Relaxed point defects in CsSbSe2 (P-1)

Each is one defect in a periodic cell, named by the atoms that it adds and removes. Nearby atoms may have rearranged, and its site needn't be the most stable one. Unless it was free, the lattice is the bulk crystal's, which may come from another functional.

One Se vacancy (Cs16Sb16Se31), relaxed in r2SCAN+rVV10:
63
Lattice="4.8049 -3.526 12.2478 18.4914 -3.491 12.3414 6.0306 6.5344 24.3837" pbc="T T T"
Sb 4.086 -1.36 5.155
Se 3.367 -2.11 7.849
Se 10.152 -2.109 7.832
Se 6.934 -2.706 9.979
Sb 6.429 -0.227 10.398
Cs 10.18 -2.384 11.419
Cs 4.437 2.154 13.032
Se 6.055 -0.981 13.375
Se 12.706 -0.984 13.462
Sb 8.227 0.122 14.101
Cs 11.271 -1.71 16.607
Se 14.639 -0.493 16.836
Se 7.79 -0.362 16.794
Se 13.289 -4.771 16.869
Se 20.087 -4.678 17.009
Sb 6.949 2.019 17.29
Sb 15.779 -4.872 17.44
Sb 10.633 1.116 19.328
Sb 19.349 -5.622 19.73
Se 6.155 1.089 19.876
Se 13.123 1.129 19.943
Se 11.682 -3.222 19.973
Cs 8.106 -2.03 20.014
Cs 15.003 -1.983 20.214
Sb 18.315 -3.956 22.006
Se 9.903 0.5 22.112
Se 16.681 0.642 22.166
Sb 9.409 2.981 22.563
Se 20.234 -2.825 23.173
Se 13.431 -2.71 23.385
Cs 13.121 0.88 23.581
Cs 21.804 -5.926 23.769
Cs 16.2 -1.307 25.3
Cs 7.578 5.487 25.352
Se 8.978 2.244 25.54
Se 15.876 2.299 25.591
Sb 11.191 3.233 26.3
Sb 19.718 -3.584 26.396
Se 19.4 -1.046 26.785
Se 12.477 -0.93 26.766
Cs 14.3 1.583 28.769
Cs 22.972 -5.163 28.862
Se 16.212 -1.57 28.971
Se 22.958 -1.524 28.999
Se 10.773 2.734 28.996
Se 17.642 2.765 29.039
Sb 18.7 -1.588 29.567
Sb 22.157 -2.261 31.624
Sb 13.697 4.438 31.595
Se 14.637 -0.023 32.114
Se 21.518 0.163 32.207
Cs 17.966 1.235 32.37
Cs 11.196 1.257 32.393
Se 19.826 3.562 34.444
Sb 21.091 -0.396 34.886
Se 16.386 0.525 35.581
Se 23.333 0.526 35.659
Cs 24.745 -2.738 35.833
Cs 19.158 1.967 37.663
Sb 22.889 -0.23 38.581
Se 15.609 2.206 39.007
Se 22.445 2.262 39.056
Cs 25.913 -1.874 41.081
